Relaxed structures from a DFT study of an As dangling bond (backed by two Ga and one As) near the interface of Al2O3 on As-terminated GaAs(001)

They can include metastable forms and reference structures, such as a clean host or a free molecule. Learned potentials proposed many of the starting structures, and made any amorphous part.

A periodic cell (Al56As56Ga48H3O78, net moment 1 μB), relaxed in HSE06:
241
Lattice="11.3358 0 0 0 11.3358 0 -0.0883 -0.3394 31.3893" pbc="T T T"
As 10.03 3.887 0.154
As 3.69 3.51 0.259
As 1.13 6.498 0.254
As 7.538 7.345 0.299
As 0.87 0.377 0.389
As 6.692 0.551 0.448
H 0.042 5.38 0.488
As 10.32 10.044 0.584
As 4.911 10.192 0.71
Ga 8.499 5.397 1.529
Ga 5.523 2.493 1.6
Ga 11.278 2.454 1.691
Ga 2.759 5.254 1.67
Ga 0.043 8.085 1.769
Ga 5.888 8.223 1.862
Ga 2.813 11.006 1.867
Ga 8.448 11.04 1.981
As 7.064 3.921 2.965
As 4.25 6.753 3.029
As 9.876 6.721 3.147
As 4.185 1.169 3.232
As 1.372 3.864 3.166
As 1.467 9.479 3.219
As 9.908 1.154 3.256
As 7.16 9.569 3.42
Ga 5.663 5.324 4.462
Ga 8.439 2.594 4.568
Ga 11.294 5.296 4.567
Ga 2.887 8.079 4.611
Ga 0.017 10.975 4.586
Ga 5.624 11.043 4.633
Ga 2.78 2.534 4.66
Ga 8.554 8.091 4.712
As 1.397 1.059 6.04
As 7.07 1.129 6.009
As 9.875 3.933 6.031
As 4.258 3.959 5.989
As 1.416 6.693 5.997
As 7.044 6.686 6.015
As 4.235 9.572 6.025
As 9.96 9.574 6.046
Ga 5.648 2.53 7.427
Ga 11.296 2.479 7.434
Ga 0.033 8.139 7.434
Ga 5.659 8.156 7.431
Ga 8.495 11.011 7.42
Ga 2.832 5.323 7.452
Ga 8.465 5.319 7.47
Ga 2.817 10.98 7.462
As 4.248 1.093 8.845
As 9.912 6.751 8.844
As 7.081 9.58 8.842
As 9.895 1.073 8.874
As 1.396 3.892 8.85
As 7.055 3.906 8.884
As 4.237 6.761 8.868
As 1.411 9.55 8.875
Ga 2.821 2.487 10.283
Ga 8.473 2.489 10.299
Ga 11.306 5.314 10.267
Ga 5.656 5.352 10.287
Ga 2.821 8.156 10.313
Ga 8.497 8.159 10.273
Ga -0.029 10.954 10.278
Ga 5.677 11.022 10.267
As 1.401 1.035 11.666
As 7.094 1.066 11.739
As 4.237 3.941 11.69
As 9.851 3.949 11.703
As 1.391 6.706 11.703
As 7.097 6.742 11.716
As 4.249 9.614 11.679
As 9.876 9.563 11.724
Ga 11.259 2.448 13.005
Ga 5.695 2.565 13.095
Ga 11.266 8.084 13.104
Ga 5.695 8.222 13.065
Ga 2.84 11.007 13.135
Ga 2.808 5.311 13.156
Ga 8.455 5.333 13.236
Ga 8.497 10.979 13.21
As 1.361 3.771 14.432
As 9.958 1.091 14.543
As 4.266 1.189 14.481
As 4.303 6.814 14.485
As 1.384 9.494 14.456
As 7.041 9.542 14.617
As 7.044 3.887 14.679
As 9.908 6.734 14.668
Ga 11.228 5.039 15.906
Ga 2.839 8.174 15.904
Ga 0.113 10.971 15.909
Ga 5.666 11.136 15.909
Ga 2.8 2.494 15.983
Ga 5.495 5.312 16.014
Ga 8.54 2.429 16.089
Ga 8.54 8.229 16.132
As 1.937 6.062 16.99
As 3.692 10.207 17.148
As 9.555 10.175 17.151
As 1.863 0.607 17.396
As 3.7 4.351 17.423
As 10.134 3.591 17.509
As 7.051 6.683 17.509
As 7.037 1.026 17.556
H 5.942 2.115 17.724
H 1.486 6.331 18.407
Al 8.699 5.204 18.594
Al 10.025 9.844 19.421
Al 4.226 10.255 19.5
O 9.729 6.11 19.7
Al 6.38 7.387 19.729
O 10.884 8.333 19.961
O 5.046 8.719 20.012
O 5.298 0.279 20.1
O 8.396 10.132 20.129
O 8.184 4.33 20.157
O 2.219 7.481 20.249
O 2.56 10.3 20.182
Al 7.262 0.127 20.292
O 2.722 1.979 20.288
Al 1.473 0.562 20.432
O 5.472 3.238 20.437
Al 1.174 9.069 20.406
O 0.053 10.65 20.425
O 5.113 6.25 20.463
O 8.252 1.597 20.574
Al 4.438 1.783 20.593
O 0.254 1.955 20.622
O 0.35 4.626 20.636
Al 3.928 7.546 20.715
Al 7.242 3.063 20.823
O 2.835 4.672 20.824
Al 1.544 5.9 20.807
O 7.729 7.747 20.797
Al 9.88 4.757 20.929
Al 9.577 7.421 20.92
Al 1.525 3.259 20.958
Al 4.585 4.688 21.146
Al 9.98 1.656 21.3
Al 7.86 9.238 21.866
O 9.686 3.267 22.071
O 7.198 10.92 22.126
O 9.726 6.057 22.175
O 9.592 8.899 22.152
O 1.049 9.047 22.179
O 1.771 0.615 22.301
O 4.408 1.683 22.364
O 3.758 7.719 22.448
Al 10.92 10.115 22.395
O 10.143 0.399 22.511
O 1.321 6.365 22.521
O 7.004 2.898 22.6
O 1.466 3.438 22.902
O 4.841 4.519 22.86
Al 3.4 0.387 23.039
Al 2.066 7.912 23.025
O 4.123 10.235 22.976
O 6.671 8.526 23.176
Al 4.93 8.808 23.282
Al 8.563 3.06 23.42
Al 5.451 2.594 23.463
Al 1.339 1.793 23.585
Al 1.302 5.055 23.709
Al 7.509 0.226 23.758
Al 9.522 5.938 23.897
O 8.638 1.548 24.233
O 11.186 10.312 24.202
O 6.025 0.931 24.408
O 8.477 4.512 24.36
Al 10.041 0.403 24.543
O 2.742 1.14 24.506
O 8.75 7.394 24.469
O -0.035 1.786 24.627
Al 4.596 5.053 24.589
O 11.085 5.37 24.646
O 2.754 5.595 24.588
O 8.644 10.418 24.575
O 2.049 8.473 24.68
Al 6.731 7.676 24.831
O 4.97 3.325 24.958
O 6.274 5.942 25.017
O 4.921 8.248 24.952
Al 9.114 8.892 25.348
Al 0.772 9.51 25.411
Al 7.482 4.896 25.824
Al 3.476 9.022 25.816
O 4.264 10.605 25.973
Al 5.635 0.369 26.06
Al 2.87 0.547 26.189
O 7.572 8.523 26.271
O 10.72 8.75 26.309
Al -0.023 1.965 26.409
Al 2.73 6.039 26.372
O 1.928 10.341 26.377
O 10.291 0.506 26.511
O 4.143 5.039 26.479
Al 10.813 5.136 26.473
O 8.971 5.599 26.604
Al 4.727 3.39 26.73
O 4.452 1.53 26.849
O 1.702 1.86 26.824
O 10.616 3.472 26.948
O 1.131 5.621 26.947
O 6.979 0.098 27.044
O 6.557 3.846 26.968
O 3.155 7.686 26.964
Al 7.714 8.417 28
Al 11.094 8.696 28.134
Al 10.302 0.306 28.285
O 3.717 3.165 28.413
Al 8.812 5.64 28.379
O 7.424 6.739 28.489
Al 1.756 2.383 28.554
O 10.537 5.511 28.618
O 9.39 8.633 28.648
O 11.163 1.786 28.706
Al 6.802 3.581 28.734
O 1.021 7.619 28.685
O 0.196 10.354 28.66
Al 6.903 0.151 28.782
Al 4.427 1.408 28.762
Al 2.95 7.712 28.756
Al 10.551 3.546 28.93
O 8.494 3.995 28.909
Al 1.041 5.747 28.881
O 5.088 -0.234 28.99
O 6.189 1.97 29.024
O 2.643 0.904 29.077
O 1.047 3.902 29.105
O 2.898 5.9 29.066
O 8.801 0.024 29.159
O 7.073 9.516 29.228
O 4.821 7.786 29.282
O 5.657 4.874 29.385
O 2.921 9.427 29.37
Al 1.746 10.753 29.55
Al 3.899 4.495 29.63
Al 6.095 6.585 29.73
Al 4.742 9.545 29.735
Al 8.737 9.753 30.013

A periodic cell (Al112As112Ga96H7O156, charge -1), relaxed in HSE06:
483
Lattice="11.3358 11.3358 0 -11.3358 11.3358 0 -0.0883 -0.3394 31.3893" pbc="T T T"
As -1.7 3.47 0.023
As -1.689 14.807 0.024
As 1.127 6.496 0.25
As -3.789 7.328 0.292
As -7.629 14.845 0.264
As 3.633 14.866 0.261
As 1.124 17.847 0.251
As -3.786 18.661 0.295
As -10.444 11.74 0.381
As 0.868 11.735 0.383
As -4.615 11.911 0.437
H 0.06 5.446 0.514
H 0.056 16.793 0.507
As -0.993 21.366 0.545
As -1.018 10.037 0.579
As -6.405 10.189 0.701
As 4.872 10.159 0.738
As 6.578 11.929 0.908
Ga -2.744 5.3 1.371
Ga -2.748 16.616 1.388
Ga -0.148 2.528 1.601
Ga -5.781 13.84 1.601
Ga -0.16 13.863 1.62
Ga 2.75 5.253 1.659
Ga 5.393 14.024 1.738
Ga 2.726 16.626 1.689
Ga 0.047 8.085 1.764
Ga -5.431 8.218 1.85
Ga -8.507 11.01 1.842
Ga 0.062 19.41 1.791
Ga 5.911 8.178 1.868
Ga 2.762 11.026 1.873
Ga -2.869 11.063 1.976
Ga 8.594 10.946 2.066
As 4.252 6.738 3.032
As -4.248 15.276 2.952
As 7.087 15.322 2.984
As 4.258 18.095 3.031
As 1.347 3.857 3.129
As -1.472 6.689 3.094
As 1.338 15.2 3.143
As -1.475 18.023 3.101
As 1.457 9.479 3.231
As -7.145 12.509 3.218
As 1.476 20.832 3.217
As -1.407 12.495 3.262
As 4.137 12.512 3.269
As 9.954 12.508 3.279
As 7.161 9.542 3.439
As -4.164 9.572 3.406
Ga -0.044 5.3 4.535
Ga -5.662 16.64 4.457
Ga 5.664 16.679 4.484
Ga 2.888 8.075 4.604
Ga -5.71 11.042 4.617
Ga 0.001 10.975 4.595
Ga 5.618 11.046 4.645
Ga -8.572 13.869 4.627
Ga -2.903 13.922 4.553
Ga 8.421 13.917 4.561
Ga -0.049 16.64 4.554
Ga 2.888 19.42 4.607
Ga 0.031 22.312 4.605
Ga -2.773 8.072 4.674
Ga 2.723 13.887 4.677
Ga -2.764 19.382 4.705
As -1.464 3.934 6.014
As -4.284 6.702 6.022
As 1.411 6.688 5.988
As -7.098 9.575 6.022
As -1.385 9.555 6.041
As 4.231 9.566 6.028
As -9.928 12.401 6.048
As -4.27 12.462 6.006
As 7.064 12.463 6.018
As -7.091 15.286 5.976
As -1.467 15.269 6.024
As 4.241 15.297 5.988
As -4.291 18.011 6.02
As 1.412 18.031 5.993
As -1.376 20.893 6.041
As 1.377 12.392 6.061
Ga -0.044 2.485 7.425
Ga 2.829 5.319 7.442
Ga 0.031 8.133 7.429
Ga -5.676 8.165 7.433
Ga 5.663 8.152 7.43
Ga -2.846 11.003 7.41
Ga 8.497 10.998 7.416
Ga -0.056 13.822 7.441
Ga -5.694 13.862 7.418
Ga 5.635 13.869 7.427
Ga 0.034 19.47 7.437
Ga -2.867 5.317 7.462
Ga -8.51 10.982 7.463
Ga 2.816 10.983 7.464
Ga -2.867 16.647 7.472
Ga 2.824 16.664 7.454
As 1.393 3.893 8.85
As -1.424 6.747 8.846
As -4.256 9.584 8.85
As 7.08 9.578 8.847
As 4.234 6.757 8.865
As 1.408 9.547 8.874
As -7.086 12.429 8.851
As -1.451 12.405 8.876
As 4.245 12.428 8.851
As 9.894 12.408 8.868
As -4.286 15.237 8.884
As 1.39 15.23 8.856
As 7.054 15.243 8.88
As -1.425 18.083 8.85
As 4.236 18.099 8.869
As 1.412 20.888 8.875
Ga -0.031 5.313 10.268
Ga -2.84 8.157 10.273
Ga 2.821 8.155 10.309
Ga -5.658 11.025 10.274
Ga -0.031 10.956 10.275
Ga 5.677 11.022 10.27
Ga -8.518 13.824 10.281
Ga -2.87 13.821 10.301
Ga 2.816 13.824 10.285
Ga 8.471 13.822 10.294
Ga -0.032 16.65 10.274
Ga -5.681 16.686 10.286
Ga 5.655 16.689 10.286
Ga -2.839 19.492 10.277
Ga 2.821 19.494 10.313
Ga -0.028 22.293 10.275
As -1.487 3.948 11.704
As -4.239 6.741 11.719
As 1.392 6.707 11.705
As -7.088 9.615 11.684
As -1.462 9.565 11.725
As 4.247 9.613 11.681
As -9.937 12.373 11.669
As -4.245 12.403 11.749
As 1.397 12.372 11.669
As 7.094 12.402 11.742
As -7.099 15.276 11.692
As -1.489 15.283 11.708
As 4.238 15.277 11.692
As 1.392 18.045 11.708
As -4.24 18.075 11.719
As -1.461 20.902 11.726
Ga -0.079 2.45 13.01
Ga -0.081 13.784 13.012
Ga -0.072 8.086 13.103
Ga -5.639 8.224 13.069
Ga 5.696 8.223 13.068
Ga -8.495 11.012 13.135
Ga 2.84 11.011 13.133
Ga -5.643 13.903 13.104
Ga 5.695 13.902 13.1
Ga -0.071 19.423 13.106
Ga -2.883 5.329 13.238
Ga 2.81 5.312 13.153
Ga -2.839 10.98 13.215
Ga 8.498 10.98 13.213
Ga 2.811 16.648 13.154
Ga -2.883 16.665 13.241
As 1.365 3.774 14.433
As 1.365 15.109 14.433
As 4.302 6.813 14.486
As 1.381 9.502 14.453
As 9.956 12.428 14.55
As -7.078 12.529 14.49
As 4.26 12.528 14.486
As 4.303 18.149 14.487
As 1.383 20.839 14.455
As -4.297 9.547 14.624
As 7.04 9.546 14.622
As -1.381 12.427 14.551
As -1.43 6.734 14.666
As -4.293 15.224 14.688
As 7.044 15.223 14.685
As -1.429 18.069 14.668
Ga -0.109 5.04 15.903
Ga 2.836 8.178 15.894
Ga 0.111 10.969 15.918
Ga -5.674 11.14 15.917
Ga 5.661 11.137 15.914
Ga -0.109 16.375 15.905
Ga 2.837 19.514 15.897
Ga 0.112 22.306 15.917
Ga -8.539 13.837 15.994
Ga 2.797 13.834 15.991
Ga -5.841 16.654 16.022
Ga 5.496 16.653 16.021
Ga -2.795 8.23 16.133
Ga -2.798 13.766 16.101
Ga 8.54 13.767 16.099
Ga -2.795 19.565 16.133
As 1.934 6.072 16.987
As 1.937 17.405 16.988
As -7.649 10.207 17.154
As -1.786 10.178 17.157
As 3.686 10.205 17.151
As 9.551 10.178 17.153
As 3.687 4.37 17.431
As -9.464 11.937 17.404
As 1.872 11.935 17.4
As 3.689 15.702 17.429
As -1.2 3.596 17.513
As -4.276 6.68 17.518
As -1.202 14.93 17.515
As -4.277 18.015 17.519
As -4.299 12.361 17.567
As 7.038 12.358 17.563
H -5.393 13.444 17.752
H 5.943 13.44 17.751
H 1.48 6.351 18.401
H 1.484 17.68 18.403
Al -2.629 5.206 18.6
Al -2.633 16.538 18.603
Al -1.312 9.843 19.427
Al -1.309 21.176 19.421
Al -7.109 10.255 19.505
Al 4.223 10.255 19.503
O -1.601 6.11 19.71
Al -4.951 7.386 19.733
Al 6.382 7.386 19.733
O -1.603 17.443 19.711
O -0.452 8.332 19.965
O -6.288 8.718 20.009
O 5.045 8.719 20.009
O -0.45 19.666 19.96
O -2.941 10.129 20.135
O 8.398 10.127 20.125
O -6.037 11.614 20.104
O 5.294 11.616 20.096
O -3.149 4.332 20.159
O -8.774 10.296 20.185
O 2.559 10.297 20.185
O -3.15 15.665 20.166
O 2.217 7.477 20.252
Al -4.073 11.462 20.297
Al 7.266 11.461 20.281
O -8.61 13.314 20.291
O 2.718 13.315 20.282
O 2.22 18.811 20.252
Al 1.173 9.068 20.41
O 0.054 10.649 20.426
Al -9.86 11.897 20.432
Al 1.472 11.897 20.433
O -5.861 14.575 20.442
O 5.473 14.575 20.43
Al 1.175 20.402 20.407
O 0.056 21.983 20.424
O -6.22 6.25 20.464
O 5.114 6.252 20.464
O 0.257 1.954 20.619
O 0.354 4.624 20.641
O -3.083 12.933 20.58
O 8.255 12.934 20.568
Al -6.895 13.12 20.599
Al 4.435 13.121 20.584
O 0.252 13.29 20.624
O 0.352 15.96 20.643
Al -7.406 7.545 20.714
Al 3.927 7.546 20.715
O 2.839 4.67 20.829
Al 1.547 5.896 20.817
O -3.603 7.744 20.802
O 7.732 7.744 20.8
Al -4.092 14.399 20.835
Al 7.245 14.399 20.819
O 2.837 16.005 20.828
Al 1.546 17.232 20.817
Al -1.452 4.758 20.938
Al -1.755 7.42 20.932
Al -1.454 16.092 20.94
Al -1.754 18.755 20.929
Al 1.529 3.257 20.965
Al 1.525 14.591 20.964
Al 4.588 16.024 21.145
Al 4.589 4.69 21.154
Al -1.355 1.658 21.296
Al -1.356 12.991 21.306
Al -3.473 9.238 21.87
Al 7.864 9.239 21.863
O -1.648 3.266 22.072
O -4.134 10.921 22.132
O 7.202 10.92 22.116
O -1.65 14.6 22.08
O -1.604 6.055 22.188
O -1.741 8.9 22.155
O 1.049 9.044 22.183
O -1.604 17.39 22.187
O -1.74 20.237 22.15
O 1.049 20.378 22.178
O -9.566 11.952 22.299
O 1.77 11.952 22.3
O -7.575 7.717 22.447
O 3.757 7.723 22.447
Al -0.414 10.115 22.404
O -6.928 13.019 22.369
O 4.397 13.031 22.353
Al -0.412 21.456 22.393
O 1.323 6.361 22.529
O -1.19 11.734 22.514
O 10.14 11.736 22.503
O 1.324 17.697 22.53
O -4.33 14.23 22.61
O 7.008 14.239 22.593
O 1.47 3.437 22.907
O 1.467 14.77 22.907
O -6.486 15.869 22.865
O 4.847 15.855 22.859
Al 2.066 7.908 23.03
O -7.202 10.236 22.954
O 4.137 10.243 22.954
Al -7.936 11.719 23.037
Al 3.404 11.726 23.032
Al 2.069 19.245 23.026
O -4.663 8.525 23.174
O 6.673 8.528 23.172
Al -6.403 8.808 23.281
Al 4.933 8.812 23.278
Al -2.771 3.061 23.421
Al 5.448 13.944 23.446
Al -2.77 14.393 23.432
Al -5.88 13.915 23.476
Al 1.341 1.792 23.59
Al 1.338 13.125 23.59
Al 1.302 5.054 23.724
Al 7.517 11.562 23.745
Al 1.302 16.387 23.722
Al -3.82 11.558 23.765
Al -1.806 5.934 23.916
Al -1.806 17.266 23.913
O -0.144 10.313 24.207
O -2.693 12.88 24.241
O 8.637 12.883 24.231
O -0.137 21.663 24.193
O -2.856 4.51 24.364
O -5.307 12.265 24.412
O 6.018 12.271 24.364
O -2.856 15.844 24.372
O -2.586 7.396 24.465
Al 10.046 11.744 24.546
O -8.594 12.464 24.505
O 2.744 12.469 24.503
O -2.585 18.729 24.461
O -0.037 1.793 24.627
Al 4.599 5.052 24.594
O 2.757 5.6 24.595
O -2.685 10.415 24.578
O 8.655 10.416 24.559
Al -1.29 11.737 24.561
O -0.031 13.119 24.639
Al 4.6 16.387 24.594
O 2.759 16.93 24.593
O -0.244 5.369 24.663
O 2.05 8.476 24.682
O -0.246 16.695 24.66
O 2.058 19.821 24.675
Al -4.599 7.671 24.829
Al 6.736 7.67 24.823
O -6.411 8.245 24.948
O 4.923 8.247 24.945
O -5.057 5.938 25.019
O -6.387 14.654 24.956
O 4.962 14.654 24.951
O -5.053 17.276 25.023
Al -2.218 20.227 25.337
Al -2.221 8.888 25.354
Al 0.77 9.508 25.42
Al 0.781 20.858 25.401
Al -3.845 4.895 25.834
Al -7.854 9.016 25.817
Al 3.475 9.012 25.812
Al -3.848 16.231 25.84
O 4.253 10.6 25.949
O -7.072 10.601 25.965
Al 5.614 11.704 25.997
Al -5.702 11.701 26.066
Al -8.465 11.886 26.194
Al 2.861 11.879 26.188
O -3.768 8.526 26.266
O 7.575 8.523 26.262
O -0.617 8.745 26.313
O -0.606 20.087 26.289
Al -0.023 1.978 26.416
Al 2.737 6.034 26.385
O -9.409 10.344 26.385
O 1.926 10.338 26.386
Al -0.022 13.299 26.427
Al 2.735 17.363 26.383
O 4.154 5.042 26.479
Al -0.517 5.129 26.508
O -1.036 11.831 26.515
O 10.298 11.84 26.503
Al -0.519 16.446 26.501
O 4.151 16.369 26.479
O -2.358 5.618 26.595
O -2.353 16.947 26.604
Al -6.612 14.722 26.732
Al 4.737 14.72 26.727
O 1.709 1.873 26.81
O -6.886 12.861 26.845
O 4.463 12.851 26.835
O 1.714 13.197 26.822
O 6.986 11.395 26.93
O -0.729 3.468 26.962
O 1.143 5.614 26.959
O 3.166 7.686 26.967
O -4.356 11.429 27.045
O -0.726 14.791 26.972
O -4.789 15.174 26.96
O 6.556 15.17 26.958
O 1.139 16.934 26.954
O 3.159 19.015 26.959
Al -3.629 8.422 27.997
Al 7.717 8.401 27.987
Al -0.245 8.686 28.143
Al -0.219 20.016 28.108
Al -1.024 11.628 28.291
Al 10.329 11.641 28.274
Al -2.515 5.663 28.373
O -7.62 14.501 28.408
O 3.773 14.488 28.415
Al -2.511 16.983 28.383
Al 1.744 2.381 28.549
O -3.921 6.744 28.471
O -3.915 18.075 28.483
O -0.791 5.528 28.615
O -1.952 8.623 28.647
Al 6.944 11.464 28.643
Al 1.73 13.686 28.564
O -0.787 16.84 28.634
O -1.928 19.934 28.616
O -0.135 1.771 28.688
O 1.034 7.624 28.686
O 0.204 10.339 28.664
Al 4.453 12.734 28.742
O -0.127 13.092 28.7
Al -4.545 14.921 28.738
Al 6.812 14.911 28.731
O 1.035 18.944 28.672
O 0.195 21.671 28.659
Al 2.952 7.713 28.759
Al -4.429 11.496 28.786
Al -6.911 12.742 28.761
Al 2.96 19.041 28.754
O -2.858 4.033 28.873
Al 1.044 5.745 28.899
O -2.877 15.366 28.887
Al 1.049 17.066 28.887
Al -0.794 3.534 29.039
O -6.247 11.101 28.986
O 5.144 11.097 28.997
O -5.156 13.306 29.013
O 6.241 13.266 28.983
O 1.049 3.9 29.128
O 2.907 5.904 29.064
O -2.531 11.338 29.142
O 8.804 11.341 29.111
O -8.692 12.235 29.06
O 2.671 12.226 29.068
Al -0.783 14.861 29.053
O 1.068 15.221 29.13
O 2.908 17.226 29.052
O -4.274 9.513 29.227
O 7.113 9.535 29.214
O -6.513 7.778 29.274
O 4.835 7.799 29.289
O -8.406 9.422 29.36
O 2.939 9.432 29.378
O -5.691 16.215 29.379
O 5.666 16.2 29.39
Al -9.581 10.747 29.548
Al 3.894 4.491 29.631
Al 1.749 10.75 29.561
Al 3.91 15.828 29.62
Al -5.232 6.581 29.726
Al 6.099 6.579 29.732
Al -6.579 9.539 29.729
Al 4.749 9.55 29.739
Al -2.611 9.745 30.02
Al 8.798 9.72 29.959
H 6.865 11.762 30.842
